Relaxed structures: F-43m InP(110) on R-3m B(11-20)

3 cells of InP(110) on 2 of B(11-20), with [1-1-2] along [2-201]; the film is strained by +0.2% and −4.0% in the plane and +1.2% along its normal. The learned potential PET-MAD placed the film on the substrate, for up to three pairs of terminations. DFT then relaxed up to 6 Å on each side of the interface, with the rest of the substrate held and the rest of the film rigid, and the same atoms of each slab alone.

The interface (168 B, 33 In and 33 P atoms), relaxed in r2SCAN+rVV10:
234
Lattice="0.2787 7.0191 0 -10.0747 0 0 0 0 53.76" pbc="T T F"
B -9.24 3.04 6.976
B -4.202 3.04 6.976
B -5.589 3.967 6.97
B -0.551 3.967 6.97
B -5.591 2.414 7.495
B -0.554 2.414 7.495
B -9.243 4.593 7.498
B -4.206 4.593 7.498
B -9.158 1.841 8.326
B -4.12 1.841 8.326
B -8.22 3.441 8.291
B -3.183 3.441 8.291
B -6.607 3.571 8.289
B -1.57 3.571 8.289
B -5.671 5.17 8.322
B -0.634 5.17 8.322
B -8.306 0.564 9.168
B -3.269 0.564 9.168
B -5.717 2.305 9.169
B -0.68 2.305 9.169
B -9.111 4.705 9.173
B -4.074 4.705 9.173
B -6.525 6.45 9.171
B -1.488 6.45 9.171
B -9.2 2.989 9.72
B -4.162 2.989 9.72
B -5.628 4.022 9.713
B -0.591 4.022 9.713
B -6.717 1.127 9.785
B -1.68 1.127 9.785
B -8.111 5.889 9.783
B -3.073 5.889 9.783
B -9.234 0.085 10.671
B -4.197 0.085 10.671
B -8.213 1.534 10.671
B -3.176 1.534 10.671
B -6.617 5.478 10.673
B -1.58 5.478 10.673
B -5.596 6.931 10.674
B -0.558 6.931 10.674
B -6.703 1.17 11.543
B -1.665 1.17 11.543
B -8.13 5.848 11.54
B -3.092 5.848 11.54
B -9.216 2.991 11.668
B -4.178 2.991 11.668
B -5.617 4.028 11.668
B -0.58 4.028 11.668
B -8.275 0.519 12.106
B -3.238 0.519 12.106
B -6.558 6.5 12.106
B -1.52 6.5 12.106
B -5.74 2.331 12.24
B -0.703 2.331 12.24
B -9.093 4.688 12.24
B -4.056 4.688 12.24
B -9.252 1.96 13.111
B -4.215 1.96 13.111
B -8.246 3.439 13.111
B -3.209 3.439 13.111
B -6.587 3.58 13.111
B -1.55 3.58 13.111
B -5.581 5.06 13.111
B -0.544 5.06 13.111
B -5.74 2.331 13.982
B -0.703 2.331 13.982
B -9.093 4.688 13.982
B -4.056 4.688 13.982
B -8.275 0.519 14.116
B -3.238 0.519 14.116
B -6.558 6.5 14.116
B -1.52 6.5 14.116
B -9.216 2.991 14.554
B -4.178 2.991 14.554
B -5.617 4.028 14.554
B -0.58 4.028 14.554
B -6.713 1.179 14.688
B -1.676 1.179 14.688
B -8.12 5.84 14.688
B -3.082 5.84 14.688
B -9.245 0.07 15.559
B -4.208 0.07 15.559
B -8.239 1.55 15.559
B -3.202 1.55 15.559
B -6.594 5.469 15.559
B -1.557 5.469 15.559
B -5.588 6.949 15.559
B -0.551 6.949 15.559
B -6.713 1.179 16.43
B -1.676 1.179 16.43
B -8.12 5.84 16.43
B -3.082 5.84 16.43
B -9.216 2.991 16.564
B -4.178 2.991 16.564
B -5.617 4.028 16.564
B -0.58 4.028 16.564
B -8.275 0.519 17.002
B -3.238 0.519 17.002
B -6.558 6.5 17.002
B -1.52 6.5 17.002
B -5.74 2.331 17.136
B -0.703 2.331 17.136
B -9.093 4.688 17.136
B -4.056 4.688 17.136
B -9.252 1.96 18.007
B -4.215 1.96 18.007
B -8.246 3.439 18.007
B -3.209 3.439 18.007
B -6.587 3.58 18.007
B -1.55 3.58 18.007
B -5.581 5.06 18.007
B -0.544 5.06 18.007
B -5.74 2.331 18.878
B -0.703 2.331 18.878
B -9.093 4.688 18.878
B -4.056 4.688 18.878
B -8.275 0.519 19.012
B -3.238 0.519 19.012
B -6.558 6.5 19.012
B -1.52 6.5 19.012
B -9.219 2.997 19.436
B -0.587 4.029 19.439
B -4.169 2.98 19.455
B -5.607 4.02 19.47
B -6.704 1.175 19.585
B -1.676 1.181 19.599
B -8.12 5.848 19.553
B -3.09 5.841 19.608
B -9.251 0.069 20.419
B -8.225 1.551 20.423
B -6.604 5.477 20.435
B -5.584 6.948 20.45
B -4.2 0.069 20.482
B -3.206 1.552 20.482
B -1.571 5.483 20.467
B -0.562 6.948 20.464
B -6.7 1.157 21.342
B -9.256 3.02 21.346
B -8.128 5.852 21.279
B -1.694 1.155 21.357
B -0.616 4.026 21.42
B -3.07 5.854 21.381
B -5.562 4.001 21.459
B -4.164 2.96 21.582
B -8.293 0.556 21.85
B -6.524 6.452 21.919
B -3.286 0.572 21.991
B -0.718 2.337 22.01
B -9.119 4.695 21.951
B -1.485 6.462 21.964
B -5.736 2.285 22.109
B -4.027 4.694 22.112
B -9.218 1.936 22.701
B -8.237 3.462 22.742
B -6.583 3.615 22.819
B -0.585 5.103 22.819
B -5.627 5.157 22.807
B -4.207 1.847 22.989
B -1.546 3.544 22.96
B -3.238 3.426 23.083
B -9.124 4.641 23.682
B -0.545 2.304 23.758
B -5.83 2.412 23.878
B -4.163 4.744 23.877
In -8.169 6.751 24.015
B -9.023 2.911 24.198
B -0.536 4.024 24.31
B -5.742 4.138 24.255
B -4.345 3.07 24.527
In -1.712 0.667 24.8
P -7.498 1.872 25.112
P -3.211 5.914 25.175
In -7.306 4.529 25.755
P -1.215 5.065 25.778
P -4.125 2.991 26.816
P -0.734 1.038 27.317
In -4.513 5.487 27.376
In -8.301 1.11 27.475
In -1.661 3.331 27.536
P -7.079 5.806 27.799
In -4.789 2.117 29.31
In -1.222 6.922 29.445
P -7.308 2.146 29.537
P -0.619 4.487 29.547
P -3.745 6.731 29.466
In -8.191 4.464 29.617
P -0.678 0.931 31.603
In -8.228 0.988 31.603
P -3.944 3.271 31.603
In -1.419 3.328 31.603
P -7.209 5.611 31.603
In -4.684 5.667 31.603
P -7.348 2.101 33.709
In -4.823 2.158 33.71
P -0.539 4.441 33.709
In -8.089 4.497 33.71
P -3.804 6.78 33.709
In -1.279 6.837 33.71
P -0.678 0.931 35.816
In -8.228 0.988 35.816
P -3.944 3.271 35.816
In -1.419 3.328 35.816
P -7.209 5.611 35.816
In -4.684 5.667 35.816
P -7.348 2.101 37.922
In -4.823 2.158 37.922
P -0.539 4.441 37.922
In -8.089 4.497 37.922
P -3.804 6.78 37.922
In -1.279 6.837 37.922
P -0.678 0.931 40.028
In -8.228 0.988 40.028
P -3.944 3.271 40.028
In -1.419 3.328 40.028
P -7.209 5.611 40.028
In -4.684 5.667 40.028
In -4.838 2.141 42.097
In -8.103 4.481 42.097
In -1.293 6.82 42.097
P -7.367 2.075 42.158
P -0.558 4.415 42.158
P -3.823 6.755 42.158
P -0.675 0.92 44.206
P -3.94 3.26 44.206
P -7.206 5.6 44.206
In -8.223 0.977 44.324
In -1.413 3.316 44.324
In -4.679 5.656 44.324
In -5.08 1.822 45.897
In -8.346 4.162 45.897
In -1.536 6.502 45.897
P -7.462 1.949 46.583
P -0.653 4.289 46.583
P -3.918 6.629 46.583

The strained slab of F-43m InP(110) alone (33 In and 33 P atoms), relaxed in r2SCAN+rVV10:
66
Lattice="0.2787 7.0191 0 -10.0747 0 0 0 0 34.56" pbc="T T F"
P -7.985 2.236 6.504
P -1.175 4.576 6.504
P -4.441 6.916 6.504
In -5.597 2.116 7.188
In -8.862 4.455 7.188
In -2.053 6.795 7.188
In -8.738 1.282 8.758
In -1.929 3.622 8.758
In -5.194 5.962 8.758
P -1.193 1.22 8.889
P -4.458 3.56 8.889
P -7.723 5.9 8.889
P -4.621 0.026 10.933
P -7.886 2.366 10.933
P -1.077 4.706 10.933
In -2.091 0.094 10.993
In -5.356 2.434 10.993
In -8.621 4.774 10.993
P -1.196 1.224 13.067
In -8.746 1.28 13.068
P -4.461 3.563 13.067
In -1.937 3.62 13.068
P -7.727 5.903 13.067
In -5.202 5.96 13.068
P -4.601 0.054 15.174
In -2.076 0.11 15.174
P -7.866 2.393 15.174
In -5.341 2.45 15.174
P -1.057 4.733 15.174
In -8.607 4.79 15.174
P -1.196 1.224 17.28
In -8.746 1.28 17.28
P -4.461 3.563 17.28
In -1.937 3.62 17.28
P -7.727 5.903 17.28
In -5.202 5.96 17.28
P -4.601 0.054 19.386
In -2.076 0.11 19.387
P -7.866 2.393 19.386
In -5.341 2.45 19.387
P -1.057 4.733 19.386
In -8.607 4.79 19.387
P -1.196 1.224 21.493
In -8.746 1.28 21.493
P -4.461 3.563 21.493
In -1.937 3.62 21.493
P -7.727 5.903 21.493
In -5.202 5.96 21.493
P -4.62 0.028 23.622
In -2.09 0.094 23.562
P -7.885 2.368 23.622
In -5.355 2.433 23.562
P -1.075 4.707 23.622
In -8.621 4.773 23.562
P -1.193 1.213 25.671
P -4.458 3.553 25.671
P -7.724 5.892 25.671
In -8.741 1.269 25.789
In -1.931 3.609 25.789
In -5.197 5.948 25.789
In -5.598 2.115 27.361
In -8.863 4.454 27.361
In -2.054 6.794 27.361
P -7.98 2.242 28.047
P -1.171 4.581 28.047
P -4.436 6.921 28.047
